Relaxed structures from a DFT study of Mo on Zr's site in ZrO2 (P21/c)

They can include metastable forms and reference structures, such as a clean host or a free molecule. Learned potentials proposed many of the starting structures, and made any amorphous part.

A periodic cell (MoO96Zr47, charge -1, net moment 3 μB), relaxed in HSE06:
144
Lattice="-4.2917 -10.4497 -5.2508 4.2917 -10.4497 5.2508 -11.1685 5.2249 5.2802" pbc="T T T"
Zr -3.393 -10.258 -3.737
O -4.954 -9.109 -2.732
O -4.514 -11.774 -2.451
O -4.492 -6.572 -2.497
O -2.616 -14.774 -1.833
O -2.615 -9.556 -1.831
O -7.778 -9.546 -1.818
O -2.613 -4.333 -1.839
Zr -6.07 -10.67 -1.501
Zr -6.045 -5.437 -1.518
Zr -3.821 -13.284 -1.096
Zr -8.963 -8.054 -1.082
Zr -3.814 -8.069 -1.102
O -2.105 -17.393 -0.785
O -7.27 -12.159 -0.765
O -2.11 -12.166 -0.785
O -12.393 -6.945 -0.77
O -7.252 -6.932 -0.776
O -2.107 -6.942 -0.791
O -0.212 -19.667 -0.099
O -5.384 -14.399 -0.116
O -0.227 -14.412 -0.127
O -10.52 -9.181 -0.106
O -5.384 -9.176 -0.108
O -0.231 -9.181 -0.125
O -10.528 -3.959 -0.105
O -0.223 -3.979 -0.125
O -5.368 -3.941 -0.119
O -10.071 -6.494 0.148
O -4.923 -6.485 0.132
O -4.938 -11.719 0.155
O -3.051 -13.962 0.798
O -8.197 -8.732 0.813
O -3.06 -8.732 0.799
O -13.34 -3.533 0.815
O -8.199 -3.508 0.81
O -3.034 -3.5 0.784
Zr -1.332 -18.092 1.1
Zr -6.5 -12.846 1.121
Zr -1.341 -12.843 1.107
Zr -11.644 -7.622 1.121
Zr -6.487 -7.609 1.114
Zr -1.352 -7.605 1.104
Zr -11.653 -2.394 1.122
Zr -6.485 -2.387 1.109
Zr -1.316 -2.345 1.083
Zr -4.237 -15.455 1.541
Zr 0.906 -15.456 1.524
Zr -9.398 -10.229 1.549
Zr -4.252 -10.227 1.542
Zr 0.873 -10.213 1.518
Zr -9.398 -5.003 1.548
Zr -4.242 -4.98 1.519
Zr 0.908 -4.991 1.52
Zr -4.242 0.228 1.535
O -2.527 -16.571 1.843
O -2.545 -11.353 1.845
O -2.54 -6.109 1.836
O -7.689 -0.892 1.847
O -7.691 -11.35 1.859
O -12.815 -6.125 1.872
O -7.685 -6.118 1.851
O -2.542 -0.888 1.858
O -5.803 -14.332 2.518
O -0.648 -14.328 2.499
O -10.958 -9.11 2.527
O -5.814 -9.104 2.52
O -0.709 -9.097 2.493
O -10.958 -3.882 2.528
O -5.81 -3.878 2.511
O -0.648 -3.868 2.504
O -5.813 1.349 2.515
O -0.212 -11.781 2.749
O -5.354 -17.015 2.768
O -10.512 -11.793 2.779
O -5.365 -11.793 2.777
O -10.495 -6.57 2.78
O -5.356 -6.565 2.761
O -0.216 -6.558 2.755
O -10.511 -1.342 2.777
O -5.364 -1.34 2.765
O -8.628 -14.775 3.429
O -3.472 -14.773 3.431
O -8.632 -9.556 3.439
O -3.488 -9.556 3.432
O 1.584 -9.525 3.409
O -8.63 -4.327 3.439
O -3.479 -4.313 3.418
O -8.636 0.908 3.431
Zr -6.924 -15.899 3.746
Zr -1.769 -10.667 3.736
Zr -6.922 -5.451 3.745
Zr -1.775 -5.434 3.731
Zr -6.935 -0.208 3.74
Zr -12.077 -10.682 3.757
Zr -6.931 -10.683 3.757
Zr -12.078 -5.454 3.75
Zr -12.072 -0.224 3.756
Zr -9.853 -13.323 4.192
Zr -4.674 -13.284 4.17
Zr 0.542 -13.246 4.157
Zr -9.825 -8.063 4.178
Zr -4.681 -8.058 4.165
Zr 0.458 -8.046 4.157
Zr -9.831 -2.836 4.177
Zr -4.682 -2.833 4.17
Zr -9.862 2.431 4.189
O -8.129 -12.171 4.488
O -2.968 -12.16 4.475
O 2.229 -12.142 4.457
O -8.111 -6.951 4.476
O -2.968 -6.935 4.465
O -8.125 -1.709 4.479
O -1.104 -9.172 5.137
O -6.243 -3.96 5.142
O -6.242 -9.184 5.151
O -10.943 -11.731 5.407
O -5.792 -11.723 5.401
O -0.635 -11.707 5.384
O -10.953 -6.498 5.401
O -5.788 -6.498 5.389
O -0.646 -6.48 5.391
O -10.942 -1.28 5.408
O -5.794 -1.268 5.397
O -10.8 3.819 5.555
O -9.061 -8.747 6.063
O -3.914 -8.727 6.056
O 1.224 -8.717 6.059
O -9.065 -3.514 6.062
O -3.914 -3.514 6.056
O -9.022 1.671 6.059
Zr -7.35 -7.617 6.389
Zr -2.203 -7.611 6.365
Zr -7.359 -2.379 6.373
Zr -5.107 -10.22 6.806
Zr -5.118 -5.017 6.807
O -8.552 -11.356 7.113
O -8.592 -6.148 7.064
O -3.388 -6.114 7.097
O -8.559 -0.909 7.122
O -6.683 -9.107 7.781
O -6.684 -3.857 7.762
O -6.181 -6.564 8.011
Mo -7.854 -5.346 8.81

A periodic cell (MoO96Zr47, charge +1, net moment 1 μB), relaxed in HSE06:
144
Lattice="-4.2917 -10.4497 -5.2508 4.2917 -10.4497 5.2508 -11.1685 5.2249 5.2802" pbc="T T T"
Zr -3.393 -10.232 -3.736
O -4.944 -9.105 -2.766
O -4.489 -11.797 -2.505
O -4.495 -6.56 -2.49
O -2.612 -14.775 -1.835
O -7.763 -9.549 -1.831
O -2.618 -9.544 -1.844
O -2.6 -4.288 -1.847
Zr -6.061 -10.671 -1.518
Zr -6.07 -5.457 -1.51
Zr -3.806 -13.288 -1.087
Zr -8.97 -8.063 -1.084
Zr -3.809 -8.057 -1.096
O -2.117 -17.374 -0.78
O -7.255 -12.158 -0.775
O -2.096 -12.162 -0.782
O -12.425 -6.929 -0.756
O -7.264 -6.936 -0.767
O -2.106 -6.922 -0.776
O -0.304 -19.701 -0.201
O -5.371 -14.414 -0.112
O -0.216 -14.41 -0.122
O -10.536 -9.178 -0.103
O -5.367 -9.179 -0.121
O -0.227 -9.176 -0.123
O -10.539 -3.954 -0.106
O -5.368 -3.953 -0.126
O -0.23 -3.946 -0.122
O -4.921 -11.721 0.134
O -10.085 -6.496 0.145
O -4.93 -6.492 0.144
O -3.039 -13.964 0.797
O -8.196 -8.746 0.799
O -3.029 -8.74 0.793
O -13.405 -3.509 0.8
O -8.195 -3.521 0.797
O -3.031 -3.486 0.759
Zr -1.351 -18.065 1.105
Zr -6.489 -12.838 1.115
Zr -1.338 -12.835 1.105
Zr -11.645 -7.612 1.129
Zr -6.493 -7.614 1.122
Zr -1.33 -7.613 1.106
Zr -11.665 -2.391 1.112
Zr -6.496 -2.389 1.117
Zr -1.322 -2.4 1.133
Zr -4.245 -15.453 1.537
Zr 0.904 -15.459 1.523
Zr -9.398 -10.228 1.542
Zr -4.24 -10.224 1.535
Zr 0.917 -10.23 1.521
Zr -9.401 -5 1.544
Zr -4.234 -4.995 1.533
Zr 0.912 -5.008 1.531
Zr -4.247 0.217 1.54
O -2.52 -11.342 1.849
O -2.532 -6.121 1.843
O -2.533 -0.908 1.835
O -2.538 -16.584 1.852
O -7.693 -11.356 1.859
O -12.857 -6.124 1.862
O -7.7 -6.139 1.871
O -7.695 -0.908 1.861
O -5.81 -14.334 2.514
O -0.654 -14.326 2.512
O -10.965 -9.111 2.526
O -5.801 -9.107 2.516
O -0.566 -9.112 2.527
O -10.972 -3.88 2.519
O -5.804 -3.882 2.508
O -0.653 -3.879 2.509
O -5.81 1.34 2.518
O -5.363 -17.016 2.761
O -10.518 -11.807 2.769
O -5.355 -11.792 2.766
O -0.183 -11.788 2.764
O -10.522 -6.567 2.777
O -5.359 -6.56 2.778
O -0.207 -6.568 2.76
O -10.523 -1.338 2.775
O -5.358 -1.341 2.763
O -8.625 -14.766 3.421
O -3.476 -14.772 3.42
O -8.628 -9.538 3.435
O -3.459 -9.535 3.417
O -8.632 -4.316 3.428
O -3.464 -4.308 3.406
O -8.632 0.9 3.44
O 1.831 -9.562 3.451
Zr -6.925 -15.9 3.743
Zr -6.932 -10.683 3.746
Zr -1.77 -10.674 3.744
Zr -1.77 -5.451 3.738
Zr -6.926 -5.444 3.749
Zr -12.072 -10.672 3.751
Zr -12.082 -5.439 3.751
Zr -12.077 -0.22 3.758
Zr -6.924 -0.225 3.75
Zr 0.447 -13.298 4.137
Zr -9.858 -13.313 4.154
Zr -4.679 -13.288 4.165
Zr -9.83 -8.058 4.175
Zr -4.674 -8.061 4.168
Zr 0.492 -8.048 4.177
Zr -9.832 -2.832 4.17
Zr -4.673 -2.832 4.161
Zr -9.822 2.386 4.188
O 2.261 -12.09 4.422
O -8.14 -12.169 4.481
O -2.966 -12.157 4.479
O -8.142 -6.905 4.525
O -2.974 -6.926 4.486
O -8.127 -1.714 4.492
O -6.249 -9.177 5.148
O -1.083 -9.186 5.135
O -6.237 -3.953 5.141
O -10.954 -11.743 5.404
O -5.803 -11.723 5.397
O -0.622 -11.727 5.381
O -10.93 -6.484 5.419
O -5.795 -6.504 5.427
O -0.624 -6.513 5.381
O -10.942 -1.267 5.407
O -5.79 -1.271 5.394
O -10.983 3.979 5.361
O -3.905 -8.752 6.049
O 1.237 -8.735 6.045
O -3.904 -3.522 6.046
O -9.064 -8.728 6.071
O -9.061 -3.529 6.068
O -9.076 1.723 6.068
Zr -7.352 -7.634 6.373
Zr -2.204 -7.62 6.369
Zr -7.356 -2.397 6.376
Zr -5.105 -10.234 6.797
Zr -5.107 -4.988 6.797
O -8.56 -11.347 7.119
O -3.424 -6.151 7.122
O -8.555 -0.905 7.117
O -8.52 -6.106 7.207
O -6.654 -9.084 7.778
O -6.689 -3.909 7.776
O -6.308 -6.515 8.09
Mo -7.819 -5.505 9.001

A periodic cell (MoO96Zr47, charge +2), relaxed in HSE06:
144
Lattice="-4.2917 -10.4497 -5.2508 4.2917 -10.4497 5.2508 -11.1685 5.2249 5.2802" pbc="T T T"
Zr -3.373 -10.221 -3.705
O -4.944 -9.09 -2.736
O -4.493 -11.788 -2.496
O -4.478 -6.535 -2.496
O -2.615 -4.309 -1.855
O -2.595 -14.776 -1.842
O -7.769 -9.54 -1.843
O -2.613 -9.547 -1.823
Zr -6.067 -10.678 -1.519
Zr -6.077 -5.441 -1.5
Zr -3.804 -13.288 -1.102
Zr -8.972 -8.065 -1.09
Zr -3.834 -8.067 -1.084
O -2.102 -17.396 -0.79
O -7.268 -12.153 -0.767
O -2.075 -12.177 -0.786
O -12.421 -6.928 -0.757
O -7.271 -6.93 -0.761
O -2.12 -6.922 -0.78
O -0.212 -3.959 -0.185
O -0.223 -19.637 -0.111
O -5.366 -14.405 -0.122
O -0.099 -14.404 -0.091
O -10.55 -9.184 -0.115
O -5.386 -9.186 -0.115
O -0.235 -9.182 -0.116
O -5.38 -3.953 -0.106
O -10.539 -3.946 -0.106
O -4.918 -11.727 0.128
O -10.089 -6.491 0.143
O -4.939 -6.501 0.152
O -3.02 -13.981 0.782
O -8.212 -8.745 0.801
O -3.049 -8.74 0.787
O -13.356 -3.494 0.827
O -8.2 -3.521 0.803
O -3.034 -3.525 0.778
Zr -1.354 -18.066 1.11
Zr -6.488 -12.838 1.113
Zr -1.337 -12.84 1.111
Zr -11.643 -7.617 1.124
Zr -6.506 -7.622 1.122
Zr -1.356 -7.604 1.117
Zr -11.642 -2.383 1.117
Zr -6.5 -2.39 1.115
Zr -1.341 -2.389 1.102
Zr -4.242 -15.455 1.529
Zr -9.404 -10.239 1.538
Zr -4.246 -10.237 1.522
Zr 0.844 -10.199 1.5
Zr -9.402 -4.997 1.537
Zr -4.248 -4.996 1.542
Zr 0.915 -5.007 1.518
Zr -4.252 0.219 1.534
Zr 0.887 -15.491 1.567
O -2.523 -11.353 1.842
O -7.71 -0.89 1.841
O -2.542 -0.914 1.845
O -2.54 -16.588 1.857
O -7.697 -11.349 1.856
O -7.714 -6.151 1.89
O -12.829 -6.115 1.87
O -2.551 -6.13 1.856
O -5.812 -14.339 2.511
O -0.657 -14.324 2.512
O -10.966 -9.106 2.529
O -5.804 -9.113 2.505
O -0.651 -9.108 2.493
O -10.952 -3.862 2.53
O -5.825 -3.888 2.524
O -0.639 -3.884 2.484
O -5.825 1.339 2.51
O -0.184 -11.781 2.748
O -5.364 -17.018 2.76
O -10.514 -11.792 2.78
O -5.358 -11.794 2.756
O -10.497 -6.574 2.783
O -5.373 -6.558 2.818
O -0.212 -6.572 2.758
O -10.538 -1.291 2.771
O -5.383 -1.342 2.768
O -8.643 -14.778 3.443
O -3.479 -14.77 3.419
O 1.697 -9.585 3.354
O -8.638 -9.542 3.445
O -3.471 -9.546 3.411
O -8.638 -4.34 3.441
O -3.47 -4.302 3.413
O -8.715 0.896 3.407
Zr -6.911 -15.895 3.746
Zr -6.926 -10.667 3.735
Zr -1.772 -10.682 3.741
Zr -6.932 -5.422 3.734
Zr -1.773 -5.446 3.738
Zr -6.948 -0.218 3.733
Zr -12.07 -10.677 3.755
Zr -12.08 -5.447 3.753
Zr -12.116 -0.246 3.771
Zr 0.488 -8.068 4.148
Zr -9.825 -8.05 4.141
Zr -9.824 -13.269 4.187
Zr -4.679 -13.283 4.157
Zr 0.475 -13.275 4.164
Zr -4.669 -8.09 4.151
Zr -9.838 -2.823 4.172
Zr -4.673 -2.832 4.171
Zr -9.815 2.42 4.187
O 2.194 -12.146 4.449
O -8.124 -12.157 4.486
O -2.971 -12.16 4.475
O -3.006 -6.901 4.497
O -8.136 -1.716 4.484
O -8.053 -6.999 4.56
O -6.26 -9.162 5.127
O -1.084 -9.181 5.123
O -6.216 -4.005 5.155
O -10.955 -11.727 5.416
O -5.789 -11.713 5.382
O -0.638 -11.725 5.385
O -10.901 -6.499 5.41
O -0.636 -6.506 5.379
O -10.949 -1.286 5.412
O -5.81 -1.282 5.396
O -10.934 3.963 5.413
O -5.919 -6.596 5.533
O -3.898 -8.755 6.027
O 1.258 -8.766 6.015
O -9.045 -3.569 6.042
O -8.865 -8.656 6.109
O -3.906 -3.514 6.062
O -9.064 1.715 6.06
Mo -7.393 -7.565 6.398
Zr -2.2 -7.612 6.359
Zr -7.36 -2.396 6.379
Zr -5.106 -10.217 6.75
Zr -5.092 -4.987 6.831
O -8.471 -6.264 7.033
O -8.555 -11.318 7.102
O -3.424 -6.145 7.125
O -8.555 -0.92 7.123
O -6.736 -8.917 7.602
O -6.685 -3.886 7.788
O -6.273 -6.555 8.02
Zr -7.76 -5.415 9.066

A periodic cell (MoO96Zr47, charge +1, net moment 1 μB), relaxed in HSE06:
144
Lattice="-4.2917 -10.4497 -5.2508 4.2917 -10.4497 5.2508 -11.1685 5.2249 5.2802" pbc="T T T"
Zr -3.376 -10.224 -3.72
O -4.941 -9.098 -2.744
O -4.493 -11.79 -2.502
O -4.486 -6.549 -2.497
O -2.599 -14.773 -1.84
O -7.764 -9.539 -1.84
O -2.61 -9.548 -1.834
O -2.625 -4.327 -1.838
Zr -6.06 -10.672 -1.52
Zr -6.066 -5.443 -1.511
Zr -3.808 -13.287 -1.1
Zr -8.969 -8.063 -1.09
Zr -3.816 -8.059 -1.092
O -2.101 -17.392 -0.791
O -7.263 -12.151 -0.77
O -2.089 -12.17 -0.785
O -12.427 -6.938 -0.771
O -7.27 -6.923 -0.761
O -2.11 -6.927 -0.78
O -0.223 -19.634 -0.123
O -5.371 -14.404 -0.119
O -0.136 -14.401 -0.105
O -10.542 -9.182 -0.116
O -5.38 -9.18 -0.117
O -0.224 -9.185 -0.121
O -10.536 -3.951 -0.109
O -5.38 -3.953 -0.112
O -0.222 -3.957 -0.148
O -4.921 -11.722 0.13
O -10.092 -6.495 0.145
O -4.934 -6.497 0.145
O -3.029 -13.977 0.784
O -8.203 -8.746 0.796
O -3.044 -8.74 0.789
O -13.35 -3.513 0.813
O -8.201 -3.524 0.802
O -3.041 -3.515 0.789
Zr -1.341 -18.061 1.106
Zr -6.49 -12.836 1.115
Zr -1.339 -12.839 1.111
Zr -11.652 -7.623 1.118
Zr -6.499 -7.618 1.118
Zr -1.347 -7.605 1.107
Zr -11.642 -2.39 1.119
Zr -6.506 -2.381 1.116
Zr -1.339 -2.39 1.101
Zr -4.245 -15.454 1.532
Zr 0.922 -15.464 1.546
Zr -9.401 -10.231 1.537
Zr -4.245 -10.228 1.529
Zr 0.877 -10.214 1.504
Zr -9.402 -5.005 1.543
Zr -4.247 -4.996 1.538
Zr 0.914 -5.005 1.521
Zr -4.246 0.223 1.531
O -2.531 -11.353 1.845
O -7.711 -0.893 1.848
O -2.539 -0.907 1.844
O -2.542 -16.586 1.853
O -7.695 -11.349 1.86
O -7.714 -6.157 1.894
O -12.835 -6.125 1.866
O -2.544 -6.126 1.851
O -5.812 -14.334 2.512
O -0.653 -14.326 2.503
O -10.965 -9.111 2.525
O -5.808 -9.108 2.513
O -0.645 -9.11 2.492
O -10.955 -3.877 2.526
O -5.821 -3.884 2.52
O -0.645 -3.883 2.496
O -5.816 1.341 2.508
O -5.363 -17.017 2.762
O -10.512 -11.796 2.776
O -5.36 -11.791 2.761
O -0.191 -11.785 2.751
O -10.501 -6.578 2.787
O -5.366 -6.557 2.795
O -0.209 -6.571 2.756
O -10.524 -1.32 2.77
O -5.374 -1.34 2.765
O -8.645 -14.785 3.435
O -3.476 -14.767 3.416
O 1.692 -9.577 3.377
O -8.631 -9.534 3.436
O -3.474 -9.543 3.418
O -8.634 -4.335 3.44
O -3.474 -4.309 3.418
O -8.684 0.897 3.418
Zr -6.923 -15.901 3.746
Zr -6.926 -10.666 3.743
Zr -1.772 -10.675 3.738
Zr -6.923 -5.427 3.742
Zr -1.771 -5.447 3.736
Zr -6.943 -0.221 3.73
Zr -12.068 -10.675 3.753
Zr -12.077 -5.452 3.753
Zr -12.09 -0.222 3.753
Zr 0.489 -8.067 4.148
Zr -9.827 -13.28 4.179
Zr -4.679 -13.285 4.159
Zr 0.473 -13.28 4.16
Zr -9.822 -8.057 4.169
Zr -4.679 -8.074 4.166
Zr -9.834 -2.828 4.171
Zr -4.672 -2.828 4.166
Zr -9.84 2.395 4.163
O -8.126 -12.157 4.486
O -2.972 -12.159 4.476
O 2.188 -12.154 4.454
O -2.994 -6.912 4.489
O -8.129 -1.716 4.486
O -8.09 -6.957 4.575
O -6.26 -9.152 5.145
O -1.083 -9.177 5.124
O -6.222 -3.978 5.147
O -10.946 -11.72 5.41
O -5.796 -11.705 5.387
O -0.64 -11.72 5.384
O -10.921 -6.499 5.412
O -0.635 -6.501 5.38
O -10.941 -1.277 5.406
O -5.8 -1.275 5.394
O -10.936 3.959 5.393
O -5.877 -6.548 5.458
O 1.256 -8.754 6.023
O -3.902 -8.747 6.04
O -8.909 -8.726 6.1
O -9.047 -3.55 6.051
O -3.906 -3.512 6.058
O -9.065 1.707 6.054
Mo -7.389 -7.558 6.369
Zr -2.201 -7.613 6.359
Zr -7.355 -2.393 6.376
Zr -5.136 -10.198 6.773
Zr -5.099 -4.998 6.806
O -8.564 -11.363 7.12
O -8.478 -6.197 7.07
O -3.41 -6.134 7.111
O -8.552 -0.915 7.121
O -6.751 -9.036 7.698
O -6.676 -3.891 7.777
O -6.262 -6.592 7.979
Zr -7.768 -5.438 9.031

A periodic cell (MoO96Zr47, net moment 2 μB), relaxed in HSE06:
144
Lattice="-4.2917 -10.4497 -5.2508 4.2917 -10.4497 5.2508 -11.1685 5.2249 5.2802" pbc="T T T"
Zr -3.398 -10.224 -3.74
O -4.95 -9.105 -2.743
O -4.49 -11.788 -2.524
O -4.494 -6.567 -2.493
O -2.614 -14.774 -1.837
O -7.769 -9.548 -1.822
O -2.619 -9.546 -1.843
O -2.614 -4.327 -1.836
Zr -6.062 -10.671 -1.52
Zr -6.056 -5.442 -1.514
Zr -3.815 -13.284 -1.105
Zr -8.967 -8.059 -1.085
Zr -3.811 -8.059 -1.094
O -2.107 -17.382 -0.785
O -7.26 -12.161 -0.774
O -2.102 -12.162 -0.79
O -12.41 -6.94 -0.771
O -7.26 -6.93 -0.771
O -2.102 -6.938 -0.783
O -0.256 -19.647 -0.126
O -5.377 -14.405 -0.12
O -0.222 -14.406 -0.128
O -10.533 -9.18 -0.106
O -5.376 -9.179 -0.114
O -0.225 -9.18 -0.124
O -10.534 -3.956 -0.109
O -5.37 -3.951 -0.115
O -0.225 -3.949 -0.132
O -4.924 -11.719 0.124
O -10.082 -6.494 0.146
O -4.926 -6.493 0.139
O -3.046 -13.961 0.787
O -8.2 -8.74 0.804
O -3.039 -8.741 0.796
O -13.368 -3.512 0.81
O -8.197 -3.521 0.799
O -3.039 -3.501 0.79
Zr -1.34 -18.07 1.105
Zr -6.493 -12.841 1.112
Zr -1.34 -12.84 1.105
Zr -11.65 -7.612 1.123
Zr -6.492 -7.614 1.116
Zr -1.331 -7.616 1.105
Zr -11.652 -2.39 1.118
Zr -6.49 -2.394 1.114
Zr -1.344 -2.367 1.078
Zr -4.24 -15.453 1.531
Zr 0.907 -15.455 1.526
Zr -9.399 -10.227 1.543
Zr -4.245 -10.227 1.534
Zr 0.918 -10.237 1.544
Zr -9.4 -5.002 1.545
Zr -4.24 -4.997 1.533
Zr 0.904 -4.996 1.524
Zr -4.247 0.222 1.536
O -2.532 -16.571 1.846
O -2.535 -11.35 1.846
O -2.533 -6.123 1.84
O -7.691 -11.349 1.855
O -12.85 -6.12 1.854
O -7.698 -6.136 1.869
O -7.693 -0.907 1.859
O -2.544 -0.898 1.853
O -5.807 -14.334 2.511
O -0.651 -14.328 2.502
O -10.964 -9.111 2.522
O -5.807 -9.107 2.516
O -0.615 -9.113 2.512
O -10.965 -3.883 2.521
O -5.81 -3.884 2.517
O -0.655 -3.877 2.499
O -5.81 1.342 2.515
O -5.358 -17.017 2.763
O -10.517 -11.81 2.773
O -5.359 -11.793 2.762
O -0.205 -11.789 2.759
O -10.52 -6.568 2.778
O -5.36 -6.565 2.767
O -0.203 -6.573 2.755
O -10.513 -1.345 2.774
O -5.36 -1.344 2.768
O -8.628 -14.771 3.428
O -3.473 -14.77 3.42
O 1.735 -9.572 3.445
O -8.63 -9.542 3.436
O -3.471 -9.546 3.421
O -8.629 -4.319 3.432
O -3.476 -4.324 3.422
O -8.633 0.898 3.436
Zr -6.924 -15.899 3.741
Zr -6.93 -10.679 3.746
Zr -1.771 -10.676 3.74
Zr -6.923 -5.447 3.749
Zr -1.765 -5.449 3.731
Zr -6.926 -0.225 3.748
Zr -12.075 -10.674 3.752
Zr -12.083 -5.442 3.751
Zr -12.076 -0.224 3.755
Zr -9.851 -13.309 4.177
Zr -4.677 -13.288 4.163
Zr 0.501 -13.267 4.151
Zr -9.831 -8.058 4.179
Zr -4.675 -8.061 4.165
Zr 0.499 -8.07 4.16
Zr -9.832 -2.838 4.176
Zr -4.674 -2.836 4.169
Zr -9.836 2.398 4.167
O -8.132 -12.165 4.483
O -2.972 -12.159 4.478
O 2.193 -12.137 4.461
O -8.137 -6.912 4.519
O -2.967 -6.936 4.473
O -8.125 -1.715 4.494
O -6.243 -9.18 5.146
O -1.086 -9.182 5.131
O -6.242 -3.957 5.155
O -10.961 3.992 5.331
O -10.945 -11.726 5.405
O -5.794 -11.722 5.394
O -0.641 -11.719 5.389
O -10.936 -6.492 5.418
O -5.789 -6.501 5.399
O -0.63 -6.498 5.382
O -10.941 -1.268 5.406
O -5.793 -1.271 5.398
O -9.062 -8.734 6.071
O -3.906 -8.743 6.053
O 1.232 -8.724 6.056
O -9.06 -3.529 6.071
O -3.91 -3.512 6.057
O -9.075 1.727 6.066
Zr -7.348 -7.622 6.384
Zr -2.196 -7.616 6.361
Zr -7.36 -2.395 6.38
Zr -5.103 -10.232 6.796
Zr -5.111 -5.007 6.803
O -8.552 -11.35 7.115
O -3.402 -6.13 7.103
O -8.555 -0.899 7.114
O -8.536 -6.138 7.196
O -6.666 -9.105 7.774
O -6.7 -3.911 7.798
O -6.22 -6.554 8.024
Mo -7.763 -5.449 8.966

A periodic cell (MoO96Zr47, net moment 2 μB), relaxed in HSE06:
144
Lattice="-4.2917 -10.4497 -5.2508 4.2917 -10.4497 5.2508 -11.1685 5.2249 5.2802" pbc="T T T"
Zr -3.398 -10.223 -3.741
O -4.95 -9.104 -2.744
O -4.49 -11.787 -2.524
O -4.494 -6.566 -2.494
O -2.614 -14.773 -1.838
O -7.769 -9.547 -1.823
O -2.619 -9.545 -1.844
O -2.614 -4.326 -1.837
Zr -6.062 -10.67 -1.521
Zr -6.056 -5.441 -1.515
Zr -3.815 -13.283 -1.105
Zr -8.967 -8.058 -1.086
Zr -3.811 -8.059 -1.095
O -2.107 -17.381 -0.786
O -7.26 -12.16 -0.775
O -2.102 -12.161 -0.791
O -12.41 -6.939 -0.772
O -7.26 -6.929 -0.772
O -2.102 -6.937 -0.783
O -0.256 -19.646 -0.127
O -5.377 -14.404 -0.121
O -0.222 -14.405 -0.129
O -10.533 -9.179 -0.107
O -5.376 -9.178 -0.115
O -0.226 -9.179 -0.125
O -10.534 -3.955 -0.11
O -5.37 -3.95 -0.116
O -0.225 -3.948 -0.133
O -4.924 -11.718 0.123
O -10.082 -6.493 0.145
O -4.926 -6.492 0.138
O -3.046 -13.96 0.786
O -8.2 -8.739 0.803
O -3.039 -8.74 0.795
O -13.368 -3.511 0.809
O -8.197 -3.521 0.798
O -3.039 -3.5 0.789
Zr -1.34 -18.069 1.104
Zr -6.493 -12.84 1.111
Zr -1.34 -12.839 1.104
Zr -11.65 -7.611 1.122
Zr -6.492 -7.613 1.115
Zr -1.331 -7.615 1.104
Zr -11.652 -2.389 1.117
Zr -6.49 -2.393 1.113
Zr -1.344 -2.366 1.077
Zr -4.24 -15.452 1.53
Zr 0.907 -15.454 1.525
Zr -9.399 -10.226 1.542
Zr -4.245 -10.226 1.533
Zr 0.918 -10.236 1.543
Zr -9.4 -5.001 1.544
Zr -4.24 -4.996 1.532
Zr 0.904 -4.995 1.523
Zr -4.247 0.223 1.535
O -2.532 -16.57 1.845
O -2.535 -11.35 1.845
O -2.533 -6.122 1.839
O -7.691 -11.348 1.854
O -12.851 -6.119 1.853
O -7.699 -6.136 1.868
O -7.693 -0.907 1.858
O -2.544 -0.897 1.852
O -5.807 -14.333 2.51
O -0.651 -14.327 2.501
O -10.964 -9.11 2.521
O -5.807 -9.106 2.515
O -0.615 -9.112 2.511
O -10.965 -3.882 2.52
O -5.81 -3.883 2.516
O -0.655 -3.876 2.498
O -5.81 1.342 2.514
O -5.358 -17.016 2.762
O -10.517 -11.809 2.772
O -5.359 -11.792 2.761
O -0.205 -11.788 2.758
O -10.52 -6.568 2.777
O -5.36 -6.565 2.766
O -0.203 -6.572 2.754
O -10.513 -1.344 2.773
O -5.36 -1.343 2.767
O -8.628 -14.77 3.427
O -3.473 -14.769 3.419
O 1.735 -9.571 3.444
O -8.63 -9.541 3.435
O -3.471 -9.545 3.42
O -8.629 -4.318 3.431
O -3.476 -4.323 3.421
O -8.633 0.899 3.435
Zr -6.924 -15.898 3.74
Zr -6.93 -10.678 3.745
Zr -1.771 -10.675 3.739
Zr -6.924 -5.447 3.748
Zr -1.765 -5.448 3.73
Zr -6.926 -0.224 3.747
Zr -12.075 -10.673 3.751
Zr -12.083 -5.442 3.75
Zr -12.076 -0.223 3.754
Zr -9.851 -13.308 4.176
Zr -4.677 -13.287 4.162
Zr 0.501 -13.266 4.15
Zr -9.831 -8.057 4.179
Zr -4.675 -8.06 4.164
Zr 0.499 -8.069 4.159
Zr -9.832 -2.838 4.175
Zr -4.674 -2.835 4.168
Zr -9.836 2.399 4.166
O -8.132 -12.164 4.483
O -2.972 -12.158 4.477
O 2.193 -12.136 4.46
O -8.138 -6.911 4.518
O -2.967 -6.935 4.472
O -8.125 -1.714 4.493
O -6.243 -9.179 5.145
O -1.086 -9.181 5.131
O -6.242 -3.956 5.154
O -10.961 3.993 5.331
O -10.945 -11.725 5.404
O -5.794 -11.721 5.393
O -0.641 -11.718 5.388
O -10.936 -6.491 5.417
O -5.789 -6.5 5.398
O -0.63 -6.497 5.381
O -10.941 -1.267 5.405
O -5.793 -1.27 5.397
O -9.062 -8.734 6.07
O -3.906 -8.742 6.052
O 1.232 -8.723 6.055
O -9.06 -3.529 6.07
O -3.91 -3.511 6.056
O -9.075 1.728 6.065
Zr -7.349 -7.621 6.383
Zr -2.197 -7.615 6.36
Zr -7.36 -2.394 6.38
Zr -5.103 -10.231 6.795
Zr -5.111 -5.006 6.802
O -8.552 -11.349 7.114
O -3.402 -6.129 7.102
O -8.555 -0.899 7.113
O -8.536 -6.137 7.195
O -6.666 -9.104 7.773
O -6.7 -3.91 7.797
O -6.22 -6.553 8.023
Mo -7.763 -5.448 8.965
